Relaxed structures from a DFT study of the reaction RuO4 → RuO3* + O* at a full inhibitor layer of bis(dimethylamino)dimethylsilane (bound by SiMe2(NMe2)2 → SiC4H12N* + C2H6N*; 1.1 per nm²), less one molecule per cell, on bare TiN(100)

They can include metastable forms and reference structures, such as a clean host or a free molecule. Learned potentials proposed many of the starting structures, and made any amorphous part.

A slab (C12H36N84O4RuSi2Ti80), relaxed in r2SCAN+rVV10 with the first 80 atoms held:
219
Lattice="13.3585 0 0 0 13.3585 0 0 0 25" pbc="T T F"
N 0 0 6
N 6.679 0 6
Ti 4.676 0.668 6
Ti 11.355 0.668 6
N 2.672 1.336 6
N 9.351 1.336 6
Ti 0.668 2.004 6
Ti 7.347 2.004 6
N 5.343 2.672 6
N 12.023 2.672 6
Ti 3.34 3.34 6
Ti 10.019 3.34 6
N 1.336 4.008 6
N 8.015 4.008 6
Ti 6.011 4.676 6
Ti 12.691 4.676 6
N 4.008 5.343 6
N 10.687 5.343 6
Ti 2.004 6.011 6
Ti 8.683 6.011 6
N 0 6.679 6
N 6.679 6.679 6
Ti 4.676 7.347 6
Ti 11.355 7.347 6
N 2.672 8.015 6
N 9.351 8.015 6
Ti 0.668 8.683 6
Ti 7.347 8.683 6
N 5.343 9.351 6
N 12.023 9.351 6
Ti 3.34 10.019 6
Ti 10.019 10.019 6
N 1.336 10.687 6
N 8.015 10.687 6
Ti 6.011 11.355 6
Ti 12.691 11.355 6
N 4.008 12.023 6
N 10.687 12.023 6
Ti 2.004 12.691 6
Ti 8.683 12.691 6
Ti 0 0 8.112
Ti 6.679 0 8.112
N 4.676 0.668 8.112
N 11.355 0.668 8.112
Ti 2.672 1.336 8.112
Ti 9.351 1.336 8.112
N 0.668 2.004 8.112
N 7.347 2.004 8.112
Ti 5.343 2.672 8.112
Ti 12.023 2.672 8.112
N 3.34 3.34 8.112
N 10.019 3.34 8.112
Ti 1.336 4.008 8.112
Ti 8.015 4.008 8.112
N 6.011 4.676 8.112
N 12.691 4.676 8.112
Ti 4.008 5.343 8.112
Ti 10.687 5.343 8.112
N 2.004 6.011 8.112
N 8.683 6.011 8.112
Ti 0 6.679 8.112
Ti 6.679 6.679 8.112
N 4.676 7.347 8.112
N 11.355 7.347 8.112
Ti 2.672 8.015 8.112
Ti 9.351 8.015 8.112
N 0.668 8.683 8.112
N 7.347 8.683 8.112
Ti 5.343 9.351 8.112
Ti 12.023 9.351 8.112
N 3.34 10.019 8.112
N 10.019 10.019 8.112
Ti 1.336 10.687 8.112
Ti 8.015 10.687 8.112
N 6.011 11.355 8.112
N 12.691 11.355 8.112
Ti 4.008 12.023 8.112
Ti 10.687 12.023 8.112
N 2.004 12.691 8.112
N 8.683 12.691 8.112
N 0.001 0.001 10.25
Ti 11.387 0.66 10.201
N 2.682 1.339 10.243
N 9.355 1.341 10.24
Ti 0.664 1.968 10.22
Ti 7.328 2.031 10.215
N 12.016 2.678 10.238
Ti 3.369 3.364 10.209
Ti 9.997 3.369 10.219
N 1.334 3.998 10.233
N 8.013 4.008 10.24
Ti 6.016 4.699 10.237
Ti 12.674 4.7 10.241
N 4.009 5.342 10.225
Ti 2.028 6.005 10.202
Ti 8.668 5.987 10.227
N 0.013 6.675 10.22
N 6.684 6.682 10.232
Ti 4.693 7.319 10.221
N 2.678 8.015 10.235
N 9.341 8.012 10.245
Ti 0.646 8.67 10.223
Ti 7.303 8.671 10.209
N 12.022 9.36 10.228
Ti 3.392 10.012 10.215
Ti 10.029 10.02 10.216
N 1.344 10.678 10.233
N 8.012 10.679 10.239
Ti 6.002 11.348 10.228
Ti 12.697 11.388 10.212
N 4.002 12.02 10.229
N 10.677 12.032 10.233
Ti 1.985 12.696 10.215
Ti 8.652 12.702 10.235
N 6.675 0.005 10.259
Ti 4.688 0.651 10.281
N 5.344 2.679 10.265
N 10.678 5.348 10.264
Ti 11.363 7.333 10.281
N 5.344 9.341 10.255
Ti 2.574 1.355 12.23
Ti 9.362 1.35 12.219
Ti 12.053 2.657 12.225
Ti 1.332 4.004 12.203
Ti 0.089 6.657 12.234
Ti 2.682 8.042 12.214
Ti 9.286 8.06 12.216
Ti 12.04 9.444 12.212
Ti 1.326 10.685 12.205
Ti 8.019 10.696 12.222
Ti 3.991 11.922 12.244
Ti 10.661 12.039 12.222
N 11.343 0.675 12.333
N 7.348 1.983 12.304
Ti 5.346 2.742 12.309
N 3.315 3.321 12.315
N 6.008 4.698 12.298
Ti 10.646 5.261 12.344
N 2.002 6.013 12.34
N 8.705 6.028 12.302
N 4.641 7.339 12.27
N 3.331 10.005 12.335
N 6.017 11.35 12.334
N 2.003 12.68 12.327
Ti 6.778 13.339 12.341
N 0.662 2.01 12.365
N 10.036 3.322 12.371
N 12.695 4.673 12.383
N 0.672 8.698 12.366
N 7.363 8.683 12.368
N 10.02 10.025 12.377
N 12.685 11.354 12.367
N 8.7 12.694 12.406
N 4.646 0.672 12.622
Ti 8.046 3.956 12.631
Ti 6.669 6.655 12.585
N 11.376 7.385 12.617
Ti 5.373 9.311 12.563
Ti 13.346 13.332 12.557
Ti 3.924 5.345 12.675
O 6.584 6.363 14.312
Si 11.632 7.178 14.332
Si 4.69 0.346 14.353
O 7.908 3.919 14.368
O 4.026 5.263 14.41
H 0.768 6.267 14.43
N 13.298 0.008 14.522
Ru 5.928 4.468 14.467
N 5.272 9.125 14.509
H 4.105 11.121 14.471
H 3.175 8.868 14.568
N 6.44 0.057 14.655
H 12.895 2.057 14.694
N 10.716 5.719 14.731
H 6.207 11.32 14.822
H 0.488 11.363 14.841
H 7.126 2.064 14.885
H 12.335 4.378 14.94
H 8.869 6.773 14.925
C 0.053 6.937 14.925
C 3.836 12.102 14.883
H 2.754 12.237 14.863
H 3.766 2.62 15.026
H 0.54 7.907 15.035
H 7.314 9.312 14.985
H 11.666 9.567 14.985
H 2.596 1.267 15.09
C 4.077 8.577 15.127
H 10.022 8.954 15.125
H 7.848 11.931 15.109
H 8.33 0.802 15.173
H 4.125 7.481 15.189
C 7.276 1.081 15.307
C 12.754 1.126 15.253
C 3.639 1.572 15.282
C 11.07 8.692 15.277
C 6.779 12.123 15.268
H 10.734 3.724 15.361
C 11.382 4.603 15.417
C 0.026 12.204 15.368
H 11.674 1.011 15.457
C 9.484 6.067 15.483
C 6.371 9.017 15.451
H 8.876 5.176 15.612
H 12.391 11.861 15.712
H 6.481 7.985 15.801
O 5.648 3.569 15.891
H 13.298 6.504 15.926
H 4.132 12.016 15.936
H 3.94 8.975 16.144
H 13.256 1.261 16.223
H 11.235 8.547 16.349
H 6.203 9.66 16.329
H 0.623 12.401 16.272
H 7.069 1.126 16.382
H 3.794 1.481 16.361
H 6.606 12.139 16.352
H 11.561 4.827 16.477
H 9.741 6.496 16.46

A slab (C12H36N84O4RuSi2Ti80), relaxed in r2SCAN+rVV10 with the first 80 atoms held:
219
Lattice="13.3585 0 0 0 13.3585 0 0 0 25" pbc="T T F"
N 0 0 6
N 6.679 0 6
Ti 4.676 0.668 6
Ti 11.355 0.668 6
N 2.672 1.336 6
N 9.351 1.336 6
Ti 0.668 2.004 6
Ti 7.347 2.004 6
N 5.343 2.672 6
N 12.023 2.672 6
Ti 3.34 3.34 6
Ti 10.019 3.34 6
N 1.336 4.008 6
N 8.015 4.008 6
Ti 6.011 4.676 6
Ti 12.691 4.676 6
N 4.008 5.343 6
N 10.687 5.343 6
Ti 2.004 6.011 6
Ti 8.683 6.011 6
N 0 6.679 6
N 6.679 6.679 6
Ti 4.676 7.347 6
Ti 11.355 7.347 6
N 2.672 8.015 6
N 9.351 8.015 6
Ti 0.668 8.683 6
Ti 7.347 8.683 6
N 5.343 9.351 6
N 12.023 9.351 6
Ti 3.34 10.019 6
Ti 10.019 10.019 6
N 1.336 10.687 6
N 8.015 10.687 6
Ti 6.011 11.355 6
Ti 12.691 11.355 6
N 4.008 12.023 6
N 10.687 12.023 6
Ti 2.004 12.691 6
Ti 8.683 12.691 6
Ti 0 0 8.112
Ti 6.679 0 8.112
N 4.676 0.668 8.112
N 11.355 0.668 8.112
Ti 2.672 1.336 8.112
Ti 9.351 1.336 8.112
N 0.668 2.004 8.112
N 7.347 2.004 8.112
Ti 5.343 2.672 8.112
Ti 12.023 2.672 8.112
N 3.34 3.34 8.112
N 10.019 3.34 8.112
Ti 1.336 4.008 8.112
Ti 8.015 4.008 8.112
N 6.011 4.676 8.112
N 12.691 4.676 8.112
Ti 4.008 5.343 8.112
Ti 10.687 5.343 8.112
N 2.004 6.011 8.112
N 8.683 6.011 8.112
Ti 0 6.679 8.112
Ti 6.679 6.679 8.112
N 4.676 7.347 8.112
N 11.355 7.347 8.112
Ti 2.672 8.015 8.112
Ti 9.351 8.015 8.112
N 0.668 8.683 8.112
N 7.347 8.683 8.112
Ti 5.343 9.351 8.112
Ti 12.023 9.351 8.112
N 3.34 10.019 8.112
N 10.019 10.019 8.112
Ti 1.336 10.687 8.112
Ti 8.015 10.687 8.112
N 6.011 11.355 8.112
N 12.691 11.355 8.112
Ti 4.008 12.023 8.112
Ti 10.687 12.023 8.112
N 2.004 12.691 8.112
N 8.683 12.691 8.112
N 0.004 0.004 10.249
Ti 11.396 0.65 10.198
N 2.68 1.34 10.242
N 9.365 1.339 10.232
Ti 0.67 1.999 10.218
Ti 7.334 1.992 10.225
N 5.333 2.675 10.231
N 12.024 2.674 10.235
Ti 3.317 3.376 10.224
Ti 10.023 3.362 10.231
N 1.335 4.003 10.224
N 8.008 4.015 10.23
Ti 5.98 4.677 10.217
Ti 12.722 4.692 10.216
N 4.004 5.347 10.244
N 10.697 5.343 10.249
Ti 2.017 6.005 10.202
Ti 8.711 6.031 10.226
N 6.672 6.683 10.237
Ti 4.632 7.35 10.23
Ti 11.354 7.332 10.249
N 2.669 8.017 10.24
N 9.348 8.019 10.245
Ti 0.684 8.642 10.215
Ti 7.317 8.696 10.22
Ti 3.372 9.991 10.208
Ti 10.023 9.996 10.232
N 1.344 10.678 10.236
N 8.017 10.686 10.233
Ti 6.009 11.353 10.23
Ti 12.699 11.378 10.215
N 4 12.018 10.249
N 10.681 12.021 10.235
Ti 1.973 12.703 10.207
Ti 8.66 12.701 10.229
N 6.676 13.355 10.24
Ti 4.697 0.668 10.256
N -0.001 6.675 10.268
N 5.342 9.348 10.256
N 12.034 9.353 10.252
Ti 2.589 1.332 12.216
Ti 9.36 1.366 12.216
Ti 12.029 2.642 12.217
Ti 5.381 2.76 12.236
Ti 8.026 4.008 12.211
Ti 6.678 6.669 12.216
Ti 1.328 10.714 12.206
Ti 8.013 10.683 12.223
Ti 3.995 11.954 12.223
Ti 10.672 12.041 12.221
N 11.346 0.673 12.342
N 0.665 1.986 12.328
N 3.343 3.308 12.3
N 12.681 4.636 12.267
Ti 10.629 5.259 12.342
N 2.029 6.012 12.291
N 8.673 6.011 12.344
N 4.69 7.339 12.283
Ti 9.295 8.043 12.28
N 0.656 8.709 12.28
N 7.344 8.686 12.346
Ti 12.044 9.433 12.253
N 2.019 12.684 12.341
Ti 6.797 13.345 12.317
N 7.352 2.016 12.362
N 10.022 3.323 12.402
N 6.015 4.693 12.374
N 3.335 10.042 12.375
N 10.021 10.037 12.358
N 6.011 11.363 12.35
N 12.692 11.358 12.363
N 8.707 12.692 12.391
Ti 0.062 6.613 12.46
N 11.352 7.362 12.493
Ti 4.041 5.356 12.62
Ti 5.374 9.336 12.586
Ti 13.351 13.33 12.581
N 4.662 0.677 12.658
Ti 1.322 3.963 12.663
Ti 2.668 8.105 12.652
O 3.678 5.422 14.343
Ru 1.733 5.965 14.266
O 13.05 6.592 14.308
Si 11.426 7.295 14.313
Si 4.968 0.83 14.373
O 1.241 3.989 14.426
O 2.395 7.901 14.367
H 8.675 7.905 14.412
N 0.015 0.007 14.525
H 5.631 3.356 14.511
H 6.714 7.501 14.519
N 5.326 9.09 14.523
N 6.605 0.137 14.636
N 10.736 5.555 14.632
H 11.833 9.86 14.61
H 12.981 2.059 14.738
H 7.591 2.003 14.834
H 12.591 4.509 14.835
H 8.643 5.965 14.793
C 9.672 8.135 14.819
H 9.761 9.22 14.84
H 0.751 11.413 14.81
H 6 11.471 14.819
H 13.329 8.916 14.925
C 4.995 2.599 14.99
H 3.988 3.022 15.013
C 12.243 8.913 15.003
H 3.761 10.411 14.96
H 8.615 0.574 15.066
H 9.118 4.291 15.067
C 5.895 7.905 15.129
H 7.704 11.775 15.139
H 3.483 12.294 15.134
H 2.706 0.505 15.236
H 11.125 3.556 15.155
C 9.408 5.338 15.231
C 7.623 1.001 15.254
C 12.86 1.121 15.287
C 11.6 4.538 15.268
H 5.135 7.122 15.256
C 6.69 12.173 15.274
C 0.257 12.219 15.363
C 3.659 13.341 15.385
H 11.794 0.993 15.546
C 4.401 9.687 15.464
H 12.685 11.796 15.774
H 9.558 7.818 15.862
H 3.736 8.93 15.892
H 5.364 2.551 16.022
H 6.341 8.128 16.111
H 11.982 8.966 16.068
H 0.053 1.25 16.229
H 0.902 12.473 16.218
H 7.487 1.062 16.341
H 11.694 4.73 16.345
H 9.429 5.498 16.317
H 4.929 10.193 16.288
H 6.495 12.238 16.352
H 3.903 0.029 16.45

A slab (C12H36N84O4RuSi2Ti80), relaxed in r2SCAN+rVV10 with the first 80 atoms held:
219
Lattice="13.3585 0 0 0 13.3585 0 0 0 25" pbc="T T F"
N 0 0 6
N 6.679 0 6
Ti 4.676 0.668 6
Ti 11.355 0.668 6
N 2.672 1.336 6
N 9.351 1.336 6
Ti 0.668 2.004 6
Ti 7.347 2.004 6
N 5.343 2.672 6
N 12.023 2.672 6
Ti 3.34 3.34 6
Ti 10.019 3.34 6
N 1.336 4.008 6
N 8.015 4.008 6
Ti 6.011 4.676 6
Ti 12.691 4.676 6
N 4.008 5.343 6
N 10.687 5.343 6
Ti 2.004 6.011 6
Ti 8.683 6.011 6
N 0 6.679 6
N 6.679 6.679 6
Ti 4.676 7.347 6
Ti 11.355 7.347 6
N 2.672 8.015 6
N 9.351 8.015 6
Ti 0.668 8.683 6
Ti 7.347 8.683 6
N 5.343 9.351 6
N 12.023 9.351 6
Ti 3.34 10.019 6
Ti 10.019 10.019 6
N 1.336 10.687 6
N 8.015 10.687 6
Ti 6.011 11.355 6
Ti 12.691 11.355 6
N 4.008 12.023 6
N 10.687 12.023 6
Ti 2.004 12.691 6
Ti 8.683 12.691 6
Ti 0 0 8.112
Ti 6.679 0 8.112
N 4.676 0.668 8.112
N 11.355 0.668 8.112
Ti 2.672 1.336 8.112
Ti 9.351 1.336 8.112
N 0.668 2.004 8.112
N 7.347 2.004 8.112
Ti 5.343 2.672 8.112
Ti 12.023 2.672 8.112
N 3.34 3.34 8.112
N 10.019 3.34 8.112
Ti 1.336 4.008 8.112
Ti 8.015 4.008 8.112
N 6.011 4.676 8.112
N 12.691 4.676 8.112
Ti 4.008 5.343 8.112
Ti 10.687 5.343 8.112
N 2.004 6.011 8.112
N 8.683 6.011 8.112
Ti 0 6.679 8.112
Ti 6.679 6.679 8.112
N 4.676 7.347 8.112
N 11.355 7.347 8.112
Ti 2.672 8.015 8.112
Ti 9.351 8.015 8.112
N 0.668 8.683 8.112
N 7.347 8.683 8.112
Ti 5.343 9.351 8.112
Ti 12.023 9.351 8.112
N 3.34 10.019 8.112
N 10.019 10.019 8.112
Ti 1.336 10.687 8.112
Ti 8.015 10.687 8.112
N 6.011 11.355 8.112
N 12.691 11.355 8.112
Ti 4.008 12.023 8.112
Ti 10.687 12.023 8.112
N 2.004 12.691 8.112
N 8.683 12.691 8.112
N 0.001 0.001 10.25
Ti 11.387 0.66 10.201
N 2.681 1.339 10.244
N 9.355 1.342 10.24
Ti 0.663 1.968 10.22
Ti 7.328 2.03 10.215
N 12.016 2.678 10.238
Ti 3.369 3.364 10.208
Ti 9.997 3.37 10.219
N 1.334 3.998 10.233
N 8.013 4.008 10.239
Ti 6.016 4.699 10.24
Ti 12.674 4.699 10.241
N 4.009 5.342 10.225
Ti 2.028 6.005 10.202
Ti 8.668 5.987 10.227
N 0.013 6.675 10.22
N 6.684 6.682 10.232
Ti 4.693 7.319 10.221
N 2.678 8.015 10.235
N 9.341 8.012 10.245
Ti 0.646 8.671 10.223
Ti 7.303 8.672 10.209
N 12.023 9.36 10.228
Ti 3.392 10.012 10.215
Ti 10.029 10.019 10.215
N 1.344 10.678 10.233
N 8.012 10.679 10.239
Ti 6.002 11.349 10.228
Ti 12.697 11.388 10.212
N 4.002 12.02 10.229
N 10.677 12.032 10.233
Ti 1.986 12.695 10.215
Ti 8.652 12.702 10.235
N 6.675 0.005 10.259
Ti 4.688 0.651 10.279
N 5.344 2.679 10.266
N 10.678 5.348 10.264
Ti 11.363 7.333 10.281
N 5.344 9.341 10.255
Ti 2.574 1.356 12.231
Ti 9.362 1.35 12.219
Ti 12.053 2.657 12.225
Ti 1.332 4.004 12.204
Ti 0.089 6.657 12.234
Ti 2.682 8.041 12.214
Ti 9.287 8.059 12.216
Ti 12.04 9.444 12.212
Ti 1.326 10.685 12.205
Ti 8.019 10.696 12.222
Ti 3.991 11.923 12.244
Ti 10.661 12.039 12.222
N 11.343 0.675 12.332
N 7.348 1.983 12.304
Ti 5.346 2.742 12.311
N 3.315 3.321 12.315
N 6.008 4.699 12.293
Ti 10.645 5.261 12.344
N 2.002 6.013 12.339
N 8.705 6.028 12.301
N 4.641 7.34 12.269
N 3.331 10.005 12.334
N 6.017 11.35 12.334
N 2.003 12.68 12.328
Ti 6.778 13.339 12.342
N 0.662 2.01 12.365
N 10.035 3.322 12.371
N 12.695 4.674 12.384
N 0.672 8.698 12.366
N 7.363 8.684 12.367
N 10.02 10.025 12.377
N 12.686 11.355 12.367
N 8.7 12.694 12.406
N 4.645 0.672 12.623
Ti 8.045 3.956 12.631
Ti 6.67 6.659 12.583
N 11.376 7.386 12.617
Ti 5.372 9.312 12.563
Ti 13.346 13.332 12.557
Ti 3.925 5.344 12.674
O 6.587 6.367 14.309
Si 11.632 7.179 14.332
Si 4.688 0.344 14.354
O 7.911 3.917 14.369
O 4.027 5.267 14.408
H 0.767 6.265 14.432
N 13.295 0.01 14.521
Ru 5.929 4.47 14.456
N 5.27 9.125 14.509
H 4.103 11.119 14.471
H 3.173 8.866 14.566
N 6.438 0.056 14.656
H 12.894 2.059 14.693
N 10.715 5.721 14.731
H 6.208 11.319 14.821
H 0.483 11.364 14.843
H 7.119 2.064 14.889
H 12.334 4.378 14.942
H 8.869 6.777 14.923
C 0.052 6.936 14.926
C 3.834 12.099 14.883
H 2.753 12.235 14.863
H 3.765 2.617 15.028
H 0.541 7.906 15.036
H 7.312 9.308 14.987
H 11.671 9.567 14.983
H 2.592 1.265 15.09
C 4.075 8.574 15.125
H 10.024 8.959 15.126
H 7.847 11.932 15.111
H 8.328 0.805 15.168
C 12.747 1.127 15.25
H 4.123 7.478 15.186
C 7.275 1.08 15.307
C 3.635 1.568 15.283
C 11.072 8.694 15.277
C 6.779 12.122 15.269
H 11.666 1.014 15.446
H 10.732 3.725 15.362
C 11.38 4.604 15.418
C 0.018 12.205 15.368
C 9.483 6.069 15.482
C 6.367 9.014 15.453
H 8.873 5.179 15.61
H 12.381 11.863 15.705
H 6.476 7.983 15.802
O 5.639 3.56 15.872
H 13.295 6.505 15.927
H 4.131 12.013 15.936
H 3.936 8.971 16.143
H 13.242 1.261 16.224
H 11.238 8.55 16.349
H 6.2 9.658 16.329
H 0.61 12.402 16.275
H 7.071 1.123 16.383
H 3.79 1.476 16.362
H 6.604 12.137 16.352
H 11.558 4.829 16.478
H 9.739 6.498 16.459

A slab (C12H36N84O4RuSi2Ti80), relaxed in r2SCAN+rVV10 with the first 80 atoms held:
219
Lattice="13.3585 0 0 0 13.3585 0 0 0 25" pbc="T T F"
N 0 0 6
N 6.679 0 6
Ti 4.676 0.668 6
Ti 11.355 0.668 6
N 2.672 1.336 6
N 9.351 1.336 6
Ti 0.668 2.004 6
Ti 7.347 2.004 6
N 5.343 2.672 6
N 12.023 2.672 6
Ti 3.34 3.34 6
Ti 10.019 3.34 6
N 1.336 4.008 6
N 8.015 4.008 6
Ti 6.011 4.676 6
Ti 12.691 4.676 6
N 4.008 5.343 6
N 10.687 5.343 6
Ti 2.004 6.011 6
Ti 8.683 6.011 6
N 0 6.679 6
N 6.679 6.679 6
Ti 4.676 7.347 6
Ti 11.355 7.347 6
N 2.672 8.015 6
N 9.351 8.015 6
Ti 0.668 8.683 6
Ti 7.347 8.683 6
N 5.343 9.351 6
N 12.023 9.351 6
Ti 3.34 10.019 6
Ti 10.019 10.019 6
N 1.336 10.687 6
N 8.015 10.687 6
Ti 6.011 11.355 6
Ti 12.691 11.355 6
N 4.008 12.023 6
N 10.687 12.023 6
Ti 2.004 12.691 6
Ti 8.683 12.691 6
Ti 0 0 8.112
Ti 6.679 0 8.112
N 4.676 0.668 8.112
N 11.355 0.668 8.112
Ti 2.672 1.336 8.112
Ti 9.351 1.336 8.112
N 0.668 2.004 8.112
N 7.347 2.004 8.112
Ti 5.343 2.672 8.112
Ti 12.023 2.672 8.112
N 3.34 3.34 8.112
N 10.019 3.34 8.112
Ti 1.336 4.008 8.112
Ti 8.015 4.008 8.112
N 6.011 4.676 8.112
N 12.691 4.676 8.112
Ti 4.008 5.343 8.112
Ti 10.687 5.343 8.112
N 2.004 6.011 8.112
N 8.683 6.011 8.112
Ti 0 6.679 8.112
Ti 6.679 6.679 8.112
N 4.676 7.347 8.112
N 11.355 7.347 8.112
Ti 2.672 8.015 8.112
Ti 9.351 8.015 8.112
N 0.668 8.683 8.112
N 7.347 8.683 8.112
Ti 5.343 9.351 8.112
Ti 12.023 9.351 8.112
N 3.34 10.019 8.112
N 10.019 10.019 8.112
Ti 1.336 10.687 8.112
Ti 8.015 10.687 8.112
N 6.011 11.355 8.112
N 12.691 11.355 8.112
Ti 4.008 12.023 8.112
Ti 10.687 12.023 8.112
N 2.004 12.691 8.112
N 8.683 12.691 8.112
N 0.001 0.001 10.25
Ti 11.387 0.66 10.202
N 2.681 1.339 10.244
N 9.354 1.342 10.24
Ti 0.663 1.969 10.22
Ti 7.328 2.03 10.215
N 12.016 2.678 10.238
Ti 3.369 3.364 10.208
Ti 9.997 3.369 10.219
N 1.334 3.998 10.233
N 8.013 4.008 10.239
Ti 6.016 4.699 10.24
Ti 12.674 4.699 10.241
N 4.009 5.342 10.225
Ti 2.029 6.005 10.201
Ti 8.669 5.987 10.226
N 0.013 6.675 10.22
N 6.684 6.682 10.232
Ti 4.693 7.318 10.221
N 2.678 8.016 10.235
N 9.341 8.013 10.245
Ti 0.646 8.671 10.223
Ti 7.303 8.672 10.209
N 12.022 9.36 10.228
Ti 3.392 10.013 10.215
Ti 10.029 10.019 10.215
N 1.344 10.678 10.233
N 8.012 10.679 10.239
Ti 6.002 11.348 10.228
Ti 12.697 11.388 10.212
N 4.002 12.02 10.229
N 10.677 12.032 10.233
Ti 1.985 12.696 10.215
Ti 8.652 12.702 10.235
N 6.675 0.004 10.259
Ti 4.688 0.651 10.279
N 5.343 2.679 10.266
N 10.678 5.348 10.264
Ti 11.363 7.333 10.281
N 5.344 9.341 10.255
Ti 2.573 1.356 12.23
Ti 9.362 1.351 12.219
Ti 12.053 2.658 12.225
Ti 1.332 4.004 12.203
Ti 0.089 6.656 12.233
Ti 2.682 8.042 12.214
Ti 9.287 8.059 12.216
Ti 12.04 9.444 12.212
Ti 1.326 10.685 12.205
Ti 8.019 10.696 12.222
Ti 3.991 11.923 12.244
Ti 10.661 12.039 12.222
N 11.343 0.675 12.332
N 7.348 1.983 12.305
Ti 5.346 2.742 12.311
N 3.314 3.321 12.315
N 6.007 4.698 12.295
Ti 10.645 5.262 12.344
N 2.002 6.013 12.338
N 8.704 6.028 12.301
N 4.64 7.34 12.269
N 3.331 10.005 12.335
N 6.017 11.35 12.334
N 2.002 12.68 12.327
Ti 6.778 13.339 12.342
N 0.661 2.01 12.364
N 10.035 3.322 12.371
N 12.695 4.673 12.384
N 0.672 8.698 12.367
N 7.363 8.684 12.367
N 10.02 10.025 12.377
N 12.685 11.355 12.367
N 8.7 12.694 12.406
N 4.645 0.672 12.624
Ti 8.045 3.956 12.63
Ti 6.669 6.659 12.584
N 11.376 7.386 12.617
Ti 5.372 9.311 12.563
Ti 13.346 13.332 12.556
Ti 3.924 5.344 12.676
O 6.583 6.365 14.31
Si 11.636 7.179 14.332
Si 4.69 0.345 14.355
O 7.908 3.92 14.368
O 4.022 5.264 14.411
H 0.769 6.257 14.427
N 13.296 0.012 14.521
Ru 5.926 4.468 14.459
N 5.271 9.125 14.509
H 4.106 11.12 14.472
H 3.174 8.868 14.566
N 6.44 0.056 14.655
H 12.896 2.061 14.692
N 10.712 5.725 14.731
H 6.209 11.319 14.821
H 0.487 11.367 14.844
H 7.122 2.064 14.887
H 12.323 4.374 14.947
H 8.873 6.793 14.916
C 0.057 6.929 14.923
C 3.835 12.101 14.884
H 2.754 12.236 14.862
H 3.759 2.618 15.023
H 0.548 7.897 15.035
H 7.313 9.308 14.987
H 11.689 9.567 14.982
H 2.6 1.257 15.118
C 4.075 8.576 15.126
H 10.039 8.968 15.125
H 7.849 11.932 15.11
H 8.329 0.804 15.17
C 12.748 1.129 15.249
H 4.123 7.48 15.187
C 7.276 1.081 15.307
C 3.643 1.571 15.29
C 11.085 8.697 15.276
C 6.78 12.123 15.268
H 11.666 1.017 15.444
H 10.717 3.731 15.366
C 11.37 4.606 15.422
C 0.019 12.207 15.368
C 9.479 6.08 15.476
C 6.369 9.014 15.452
H 8.862 5.195 15.6
H 12.381 11.863 15.703
H 6.477 7.983 15.802
O 5.643 3.565 15.88
H 13.301 6.495 15.924
H 4.129 12.016 15.937
H 3.937 8.974 16.143
H 13.242 1.263 16.224
H 11.251 8.553 16.348
H 6.202 9.658 16.329
H 0.608 12.405 16.277
H 7.071 1.125 16.382
H 3.821 1.493 16.366
H 6.606 12.137 16.352
H 11.548 4.832 16.482
H 9.733 6.506 16.455
